Relaxed surfaces of La4PdSi3Cu2ClH (R3m)

Miller indices refer to the conventional cell with roughly a = 4.2 Å, c = 49.0 Å. A slab's termination, or an adsorbate's site, needn't be the most stable one. Unless it was free, the lattice is the bulk crystal's, which may come from another functional.

A (0001) slab (1 Cl, 2 Cu, 1 H, 4 La, 1 Pd and 3 Si atoms), relaxed in r2SCAN with the first 4 atoms held:
12
Lattice="4.2239 0 0 -2.112 3.658 0 0 0 30.0673" pbc="T T F"
La 0 0 11.934
Pd 0 2.439 14.024
Si 2.112 1.219 14.148
La 0 0 16.152
H 2.112 1.219 6.891
La 0 0 7.79
Si 0 2.439 9.74
Cu 2.112 1.219 9.779
Cu 2.112 1.219 18.276
Si 0 2.439 18.404
La 0 0 20.298
Cl 2.112 1.219 21.978

A (0 1 -1 11) slab (4 Cl, 8 Cu, 4 H, 16 La, 4 Pd and 12 Si atoms), relaxed in r2SCAN with the first 24 atoms held:
48
Lattice="4.2239 0 0 2.112 21.2209 0 0 0 25.2821" pbc="T T F"
H 2.112 5.625 10.655
Si 4.224 19.206 10.717
Pd 2.112 13.483 10.769
La 4.224 0.187 10.94
Si 4.224 7.974 10.997
Cl 2.112 2.488 11.243
La 4.224 15.902 11.169
La 2.112 10.321 11.338
La 4.224 4.822 11.573
Cu 2.112 18.39 11.625
Cu 2.112 7.01 11.784
Si 4.224 12.808 11.793
H 4.224 3.313 13.489
Pd 4.224 11.171 13.604
Si 2.112 16.894 13.552
Si 2.112 5.662 13.831
La 4.224 19.096 13.774
La 2.112 13.59 14.004
Cl 4.224 0.176 14.077
La 4.224 8.009 14.173
La 2.112 2.51 14.407
Cu 4.224 16.078 14.46
Cu 4.224 4.698 14.619
Si 2.112 10.496 14.627
H 4.224 7.933 7.937
Si 4.224 0.296 8.001
Pd 4.224 15.777 8.024
La 2.112 2.294 8.124
Cl 4.224 4.662 8.354
Si 2.112 10.378 8.37
La 4.224 12.567 8.538
La 2.112 18.235 8.476
La 2.112 7.19 8.749
Cu 4.224 20.657 8.788
Cu 4.224 9.352 8.854
Si 2.112 15.213 8.973
H 2.112 0.959 16.379
Si 4.224 14.623 16.449
Pd 2.112 8.971 16.606
La 2.112 16.817 16.584
Si 4.224 3.343 16.694
La 4.224 11.285 16.782
Cu 2.112 13.784 16.864
La 4.224 0.274 16.998
La 2.112 5.733 16.966
Cl 4.224 19.111 17.125
Cu 2.112 2.476 17.266
Si 4.224 8.076 17.276

A (11-20) slab (5 Cl, 10 Cu, 5 H, 20 La, 5 Pd and 15 Si atoms), relaxed in r2SCAN:
60
Lattice="7.316 0 0 2.4387 16.4447 0 0 0 24.0878" pbc="T T F"
H 8.498 12.181 6.816
Si 4.925 0.883 7.693
La 0.394 1.927 7.723
La 2.596 10.439 7.809
Si 4.851 12.249 7.81
Si 2.379 4.304 7.9
La 7.257 5.861 7.907
Cu 7.228 12.142 7.894
La 2.307 14.271 7.913
Cl 4.941 8.067 8.012
Pd 5.095 16.389 7.983
Cu 4.666 3.373 8.091
Cl 8.436 8.079 9.688
Pd 8.385 16.411 9.773
La 3.635 6.059 9.865
H 3.584 10.24 9.93
La 6.016 10.202 9.927
Si 8.489 12.17 9.941
La 5.998 14.307 9.916
Si 3.509 16.302 9.888
Cu 1.14 4.153 10
Si 6.057 4.209 9.956
Cu 3.624 12.064 9.972
La 3.44 1.955 10.176
La 7.171 1.917 12.044
Cu 4.83 4.2 12.044
Si 2.359 4.355 12.044
La 7.249 6.168 12.044
Cl 4.825 8.142 12.044
La 2.387 10.12 12.044
H 7.279 10.157 12.044
Cu 7.273 11.99 12.044
Si 4.843 12.228 12.044
La 2.351 14.221 12.044
Pd 4.722 16.264 12.044
Si 7.292 16.258 12.044
La 3.44 1.955 13.912
Cu 1.14 4.153 14.088
Si 6.057 4.209 14.132
Cu 3.624 12.064 14.116
Si 8.489 12.17 14.147
La 3.635 6.059 14.223
H 3.584 10.24 14.158
La 6.016 10.202 14.161
La 5.998 14.307 14.171
Si 3.509 16.302 14.2
Pd 8.385 16.411 14.315
Cl 8.436 8.079 14.4
Cu 4.666 3.373 15.997
Cl 4.941 8.067 16.076
Pd 5.095 16.389 16.105
Si 2.379 4.304 16.187
La 7.257 5.861 16.181
Cu 7.228 12.142 16.194
La 2.307 14.271 16.175
La 2.596 10.439 16.279
Si 4.851 12.249 16.278
Si 4.925 0.883 16.395
La 0.394 1.927 16.365
H 8.498 12.181 17.272

A (1 0 -1 10) slab (4 Cl, 8 Cu, 4 H, 16 La, 4 Pd and 12 Si atoms), relaxed in r2SCAN with the first 19 atoms held:
48
Lattice="4.2239 0 0 0 20.4721 0 0 0 27.0133" pbc="T T F"
Si 2.112 13.495 11.505
La 0 11.099 11.763
Pd 0 18.987 11.986
Si 2.112 4.23 12.302
La 2.112 16.582 12.252
Cu 0 14.021 12.632
La 0 1.677 12.678
Si 2.112 19.813 12.891
La 2.112 7.166 13.161
Cu 0 4.909 13.317
H 0 12.585 13.697
Cl 2.112 10.204 13.944
Si 0 15.673 14.443
La 2.112 13.277 14.702
Pd 2.112 0.694 14.924
Si 0 6.409 15.241
La 0 18.76 15.19
La 2.112 3.855 15.616
Cu 2.112 16.2 15.571
H 0 8.686 7.954
Cl 2.112 6.128 8.534
La 2.112 9.15 8.807
Si 0 11.507 8.82
Pd 2.112 17.03 9.047
La 0 14.505 9.426
Si 0 1.789 9.643
Cu 2.112 12.14 9.568
La 2.112 20.035 9.688
La 0 4.801 10.09
Si 0 17.48 10.053
Cu 2.112 2.578 10.456
Cl 0 7.955 11.036
H 2.112 10.141 10.956
Si 0 1.515 15.935
La 0 9.365 16.085
Cu 2.112 6.976 16.283
H 2.112 14.736 16.668
Cl 0 12.344 16.839
Si 2.112 17.803 17.505
La 0 15.417 17.592
La 2.112 0.573 18.048
Pd 0 2.884 17.999
Cu 0 18.47 18.096
Si 2.112 8.479 18.154
La 0 6.072 18.552
Si 2.112 3.807 18.69
Cu 0 9.323 18.915
La 2.112 11.364 18.975

A (0001) slab (2 Cl, 4 Cu, 2 H, 8 La, 2 Pd and 6 Si atoms), relaxed in r2SCAN with the first 8 atoms held:
24
Lattice="4.2239 0 0 0 7.316 0 0 0 32.0847" pbc="T T F"
La 2.112 1.219 13.951
La 0 4.877 13.951
Pd 0 0 16.041
Pd 2.112 3.658 16.041
Si 0 2.439 16.165
Si 2.112 6.097 16.165
La 2.112 1.219 18.169
La 0 4.877 18.169
Cl 0 7.216 7.987
H 0 2.494 9.711
La 2.112 1.144 9.765
La 0 4.949 9.901
H 2.112 6.072 9.932
Cu 0 2.432 11.64
Cu 2.112 6.106 11.688
Si 0 0.02 11.93
Si 2.112 3.641 11.876
Cu 0 2.416 20.3
Si 2.112 3.64 20.42
Si 0 0 20.481
Cu 2.112 6.101 20.496
La 2.112 1.269 22.326
La 0 4.797 22.259
Cl 0 2.471 24.104

A (11-23) slab (5 Cl, 10 Cu, 5 H, 20 La, 5 Pd and 15 Si atoms), relaxed in r2SCAN with the first 24 atoms held:
60
Lattice="7.316 0 0 -1.2193 16.5797 0 0 0 25.8568" pbc="T T F"
La 0 0.994 10.976
Cu 4.877 3.192 11.258
Si 2.439 3.25 11.266
La 0 5.082 11.501
Cl 4.877 7.04 11.753
La 2.439 9.041 12.01
H 0 9.083 12.015
Cu 0 10.856 12.243
Si 4.877 11.103 12.274
La 2.439 13.121 12.534
Pd 4.877 15.194 12.8
Si 0 15.317 12.816
La 3.658 0.725 13.071
Cu 1.219 2.923 13.353
Si 6.097 2.981 13.361
La 3.658 4.813 13.596
Cl 1.219 6.771 13.847
H 3.658 8.814 14.11
La 6.097 8.772 14.104
Cu 3.658 10.587 14.337
Si 1.219 10.834 14.369
La 6.097 12.852 14.628
Pd 1.219 14.925 14.895
Si 3.658 15.048 14.91
H 0.091 9.735 7.692
La 2.479 9.662 8.03
Si 4.716 11.715 8.164
Cu -0.255 11.251 8.273
La 2.451 13.783 8.476
Si 0.156 16.28 8.5
Pd 5.076 15.779 8.746
La 3.923 1.258 8.846
Si 6.028 3.667 9.204
Cu 1.009 3.099 9.362
La 3.642 5.255 9.411
Cl 1.25 7.331 9.724
La 6.044 9.277 9.907
H 3.655 9.368 9.962
Cu 3.63 11.227 10.25
Si 1.217 11.419 10.184
La 6.082 13.448 10.346
Pd 1.181 15.53 10.627
Si 3.629 15.591 10.717
La 7.242 0.465 14.968
Cu 4.906 2.566 15.38
Si 2.504 2.64 15.456
La 0.099 4.463 15.804
Cl 4.847 6.389 15.943
La 2.469 8.588 16.145
Cu -0.284 10.292 16.204
H 0.085 8.667 16.331
Si 4.703 10.728 16.467
La 2.398 12.746 16.573
Pd 5.221 14.701 16.789
Cu 1.152 1.526 17.186
Si 0.215 15.486 17.167
La 4.147 0.087 17.342
Si 6.178 2.435 17.487
La 3.793 4.06 17.655
Cl 1.698 6.156 17.763

A (11-26) slab (5 Cl, 10 Cu, 5 H, 20 La, 5 Pd and 15 Si atoms), relaxed in r2SCAN with the first 27 atoms held:
60
Lattice="7.316 0 0 2.4387 16.9785 0 0 0 26.9204" pbc="T T F"
Cl 4.877 4.773 11.409
Pd 8.535 13.261 11.409
Si 3.658 13.382 11.44
La 2.439 6.727 11.911
H 7.316 6.768 11.922
La 6.097 15.322 11.938
Cu 7.316 8.499 12.366
Si 4.877 8.74 12.428
Cu 1.219 0.49 12.49
Si 6.097 0.547 12.504
La 2.439 10.711 12.934
La 3.658 2.336 12.964
Cl 1.219 4.248 13.455
Pd 4.877 12.736 13.455
Si 7.316 12.856 13.485
H 3.658 6.243 13.967
La 6.097 6.202 13.957
La 2.439 14.797 13.984
Cu 3.658 7.974 14.412
Si 2.439 0.021 14.55
Si 1.219 8.215 14.474
Cu 7.316 16.943 14.535
La 7.316 1.81 15.009
La 6.097 10.186 14.98
Cl 4.877 3.722 15.5
Pd 8.535 12.21 15.5
Si 3.658 12.331 15.531
H 7.337 7.952 7.745
La 2.388 7.823 8.114
Si 4.671 9.781 8.441
Cu 7.025 9.395 8.508
La 2.478 11.928 8.941
Si 7.498 14.2 9.338
Cl 0.988 5.316 9.428
Pd 5.064 13.833 9.488
H 3.624 6.849 9.742
La 5.999 7.236 9.917
La 2.674 15.823 9.882
Si 8.527 9.31 10.396
Si 2.374 1.165 10.504
Cu 3.611 9.26 10.485
Cu 4.677 0.702 10.624
La 6.1 11.342 10.786
La 7.365 2.786 10.911
La 2.487 5.736 15.925
La 6.091 14.226 16.012
H 7.429 5.805 16.167
Cu 7.052 7.428 16.223
Si 4.719 7.774 16.527
Cu 3.68 16.335 16.49
Si 8.606 16.436 16.568
La 2.455 9.8 16.926
La 3.671 1.263 16.971
Pd 5.119 11.698 17.386
Cl 1.334 3.069 17.585
Si 7.522 12.065 17.763
La 2.729 13.669 18.086
Cu 7.182 15.69 18.284
Si 4.876 16.033 18.597
La 0.158 0.645 18.916

A (01-18) slab (4 Cl, 8 Cu, 4 H, 16 La, 4 Pd and 12 Si atoms), relaxed in r2SCAN with the first 21 atoms held:
48
Lattice="4.2239 0 0 0 19.1202 0 0 0 28.3433" pbc="T T F"
Si 0 1.851 12.008
La 2.112 4.224 11.997
H 2.112 18.598 12.018
Si 0 6.75 12.078
Cu 2.112 1.016 12.93
La 0 17.94 13.045
La 0 13.263 13.106
Cl 2.112 15.583 13.064
Si 2.112 11.052 13.212
Pd 0 5.399 14.112
La 2.112 7.852 14.149
Cu 0 10.38 14.231
La 0 2.357 15.143
Si 2.112 4.884 15.224
H 0 16.732 15.164
Si 2.112 19.105 15.154
Cu 0 18.27 16.076
Cl 0 13.716 16.21
La 2.112 16.073 16.191
La 2.112 11.396 16.252
Si 0 9.186 16.358
Pd 0 8.909 7.916
La 0 5.997 8.896
Si 2.112 8.509 8.857
H 0 1.303 9.005
Si 2.112 3.752 9.069
Cu 0 2.848 9.688
La 2.112 0.699 9.897
Cl 0 17.334 9.885
La 2.112 14.994 9.992
Si 0 13.04 10.193
Pd 2.112 7.288 10.928
La 0 9.758 10.887
Cu 2.112 12.257 11.089
La 0 5.966 17.248
Pd 2.112 3.492 17.273
Cu 2.112 8.533 17.347
La 2.112 0.422 18.252
Si 0 17.204 18.336
H 2.112 14.786 18.354
Si 0 2.857 18.463
Cu 2.112 16.402 19.026
La 0 14.195 19.088
La 0 9.596 19.328
Si 2.112 7.362 19.478
Cl 2.112 11.895 19.611
La 2.112 4.283 20.131
Cu 0 6.64 20.08

A (1 1 -2 15) slab (6 Cl, 12 Cu, 6 H, 24 La, 6 Pd and 18 Si atoms), relaxed in r2SCAN with the first 27 atoms held:
72
Lattice="7.316 0 0 -1.2193 19.5432 0 0 0 26.1252" pbc="T T F"
La 6.097 13.356 11.197
Pd 1.219 5.815 11.374
Si 3.658 5.92 11.441
H 2.439 17.892 11.599
La 4.877 17.856 11.576
Cu 0 10.611 11.944
La 2.439 2.915 12.022
Si 4.877 10.661 11.976
Cl 3.658 15.017 12.263
La 6.097 7.606 12.524
Cu 2.439 19.396 12.565
Si 1.219 0.062 12.699
La 2.439 12.215 12.974
Pd 4.877 4.674 13.151
Si 0 4.778 13.218
La 1.219 16.715 13.353
H 6.097 16.75 13.376
Cu 3.658 9.47 13.721
La 6.097 1.774 13.799
Si 1.219 9.52 13.753
Cl 0 13.876 14.04
La 2.439 6.464 14.301
Cu 6.097 18.254 14.342
Si 3.658 18.464 14.477
La 6.097 11.074 14.751
Pd 1.219 3.533 14.928
Si 3.658 3.637 14.996
Pd 1.268 7.908 7.894
Si 3.595 8.15 7.945
H 3.669 0.69 8.114
La 6.024 0.556 8.299
Si 4.858 12.927 8.51
La 2.327 5.238 8.628
Cu -0.182 12.642 8.671
Cl 3.459 17.256 8.791
La 6.034 9.85 8.911
Cu 3.482 2.011 9.166
Si 1.1 2.327 9.177
La 2.497 14.286 9.205
Pd 4.847 6.893 9.495
H 6.092 18.714 9.599
Si -0.076 7.097 9.693
La 1.167 18.942 9.822
Cu 3.663 11.649 10.155
La 6.088 4.149 10.324
Si 1.277 11.794 10.275
Cl 0.125 16.09 10.567
La 2.413 8.768 10.734
Cu -0.016 1.138 10.948
Si 4.887 1.199 10.946
H 2.417 15.297 14.91
La 4.817 15.501 15.106
Cu -0.007 8.211 15.388
Si 4.893 8.392 15.5
La 2.456 0.699 15.557
Cl 3.548 12.652 15.866
La 6.164 5.2 16.115
Si 0.055 17.406 16.201
Cu 2.428 17.471 16.208
La 2.397 9.856 16.473
Pd 5.002 2.494 16.675
Si 0.137 2.335 16.895
La 1.356 14.73 16.863
Cu 3.684 7.066 17.129
H 6.262 14.554 17.116
Si 1.288 7.097 17.218
La 5.019 19.035 17.291
Cu 5.94 16.106 17.545
Cl 0.012 11.274 17.595
La 2.5 4.186 17.712
Si 3.645 16.357 17.839
La 6.192 8.435 18.107

A (01-15) slab (3 Cl, 6 Cu, 3 H, 12 La, 3 Pd and 9 Si atoms), relaxed in r2SCAN with the first 16 atoms held:
36
Lattice="4.2239 0 0 2.112 17.5384 0 0 0 28.583" pbc="T T F"
La 4.224 0.735 12.279
Si 2.112 11.683 12.436
La 4.224 9.182 12.81
Si 4.224 16.118 12.78
Si 2.112 6.851 13.246
H 4.224 4.518 13.681
Cu 2.112 15.639 13.903
Cu 4.224 6.194 14.303
La 4.224 13.137 14.276
Pd 2.112 10.718 14.68
La 2.112 4.054 14.81
Cl 4.224 1.738 15.252
La 4.224 17.002 15.709
Si 4.224 10.411 15.866
La 2.112 7.911 16.24
Si 2.112 14.846 16.21
Pd 2.112 13.27 7.992
Si 4.224 12.874 8.914
La 2.112 10.391 9.367
Si 4.224 8.262 9.986
H 2.112 5.83 10.377
Cu 2.112 7.474 10.775
La 2.112 14.276 10.833
Pd 4.224 11.971 11.164
La 4.224 5.402 11.355
Cl 2.112 2.927 11.756
Si 4.224 5.607 16.731
H 2.112 3.24 17.187
Cu 4.224 14.369 17.273
Cu 2.112 4.944 17.53
La 2.112 11.929 17.652
La 4.224 2.747 17.973
Cl 2.112 0.586 18.899
La 2.112 15.815 19.049
Si 4.224 13.614 19.536
Cu 2.112 13.252 20.33

A (1 1 -2 12) slab (6 Cl, 12 Cu, 6 H, 24 La, 6 Pd and 18 Si atoms), relaxed in r2SCAN with the first 29 atoms held:
72
Lattice="7.316 0 0 2.4387 18.4876 0 0 0 26.9662" pbc="T T F"
La 6.097 4.047 11.578
La 2.439 8.764 11.627
La 6.097 13.395 11.632
H 2.439 17.948 11.597
La 4.877 17.91 11.577
Cu 7.316 1.05 12.413
Si 4.877 1.271 12.527
Pd 1.219 5.906 12.533
Cl 3.658 15.151 12.534
Si 3.658 6.016 12.59
Cu 7.316 10.735 12.64
Si 4.877 10.787 12.667
La 2.439 3.082 13.457
La 6.097 7.799 13.506
La 2.439 12.43 13.51
La 8.535 16.945 13.456
H 6.097 16.983 13.475
Cu 3.658 0.085 14.292
Si 1.219 0.306 14.406
Pd 4.877 4.941 14.412
Cl 7.316 14.186 14.412
Si 7.316 5.051 14.469
Cu 3.658 9.77 14.518
Si 8.535 9.822 14.545
La 6.097 2.116 15.335
La 4.877 15.98 15.334
La 2.439 6.834 15.384
La 6.097 11.465 15.389
H 2.439 16.018 15.354
H 7.358 1.435 7.806
La 2.414 1.218 8.119
Cu 7.049 2.681 8.866
Si 4.7 3.011 8.883
Pd 1.299 7.749 8.894
Si 3.627 8.062 8.918
Cl 3.417 16.976 8.876
Si 4.873 12.712 8.993
Cu 7.147 12.46 9.187
H 6.082 18.316 9.442
La 2.496 14.099 9.525
La 6.008 0.262 9.735
La 2.527 5.125 9.685
La 6.097 9.712 9.704
Pd 4.877 6.894 10.581
Si 1.226 2.216 10.665
Si 7.281 7.002 10.736
Cu 3.671 11.573 10.747
Cu 3.604 2.145 10.753
Cl 7.464 16.001 10.799
Si 8.599 11.748 10.869
Cu 2.427 17.717 16.141
Si 3.621 4.017 16.319
Cu 7.303 8.71 16.323
Cl 3.567 13.211 16.288
Si 7.331 17.853 16.314
Pd 1.171 3.97 16.371
Si 4.884 8.88 16.399
La 8.565 15.098 17.145
La 2.428 1.157 17.211
La 2.386 10.437 17.215
La 6.139 5.747 17.306
H 6.191 15.137 17.363
Cu 5.857 16.716 17.826
Pd 4.968 3.093 18.142
Cl 7.489 12.233 18.089
Cu 3.681 7.692 18.156
Si 1.284 7.754 18.231
Si 3.518 16.982 18.161
Si 7.422 2.964 18.409
La 6.214 0.32 18.918
La 2.504 4.902 18.979
La 6.14 9.083 19.001

A (11-29) slab (6 Cl, 12 Cu, 6 H, 24 La, 6 Pd and 18 Si atoms), relaxed in r2SCAN with the first 27 atoms held:
72
Lattice="7.316 0 0 -1.2193 17.623 0 0 0 27.122" pbc="T T F"
La 6.097 11.079 11.419
Cu 1.219 0.219 11.761
Si 6.097 0.274 11.783
H 0 6.521 11.926
La 2.439 6.481 11.911
Pd 1.219 13.029 12.171
Si 3.658 13.145 12.215
La 3.658 1.997 12.447
Cu 0 8.189 12.569
Si 4.877 8.421 12.658
La 6.097 15.015 12.936
Cl 1.219 3.839 13.156
La 2.439 10.319 13.39
Cu 3.658 17.083 13.732
Si 1.219 17.137 13.753
La 6.097 5.722 13.882
H 3.658 5.761 13.897
Pd 4.877 12.27 14.141
Si 0 12.386 14.186
La 0 1.238 14.417
Cu 3.658 7.429 14.54
Si 1.219 7.661 14.629
La 2.439 14.256 14.906
Cl 4.877 3.08 15.127
La 6.097 9.56 15.36
Cu 0 16.323 15.703
Si 4.877 16.378 15.724
H 0.123 8.089 7.903
Si 6.045 1.962 7.978
Cu 0.999 1.669 8.186
La 2.519 7.902 8.156
H 4.157 6.023 8.398
Pd 1.306 14.507 8.374
Si 3.633 14.819 8.385
La 3.686 3.445 8.461
Cu -0.218 9.442 8.843
Si 4.74 9.754 8.86
La 6.09 16.577 8.973
Cl 1.285 5.362 9.305
La 2.542 11.96 9.448
Cu 4.874 0.928 9.808
Si 2.48 1.109 9.896
La 6.089 7.116 9.866
Pd 4.886 13.814 10.137
Si -0.032 13.952 10.269
La -0.026 2.834 10.543
Cu 3.635 8.946 10.732
Si 1.27 9.146 10.677
La 2.419 15.832 10.995
Cl 4.798 4.575 11.159
La 2.41 4.922 15.871
H -0.022 5.024 15.876
Si 3.614 11.555 16.133
Pd 1.168 11.512 16.195
La 3.639 0.428 16.492
Cu -0.017 6.777 16.456
Si 4.889 6.93 16.619
La 6.134 13.385 16.924
Cl 1.188 2.328 17.002
La 2.43 8.805 17.319
Cu 3.628 15.345 17.545
Si 1.242 15.483 17.659
La 6.146 4.281 17.754
H 3.76 4.332 17.98
Pd 4.959 10.835 18.042
Cu 3.427 5.955 18.241
Si 0.096 10.727 18.317
La 5.969 16.862 18.353
Si 1.085 6.264 18.543
La 2.475 12.73 18.69
Cl 5.378 1.541 18.752
La 6.213 8.155 19.109
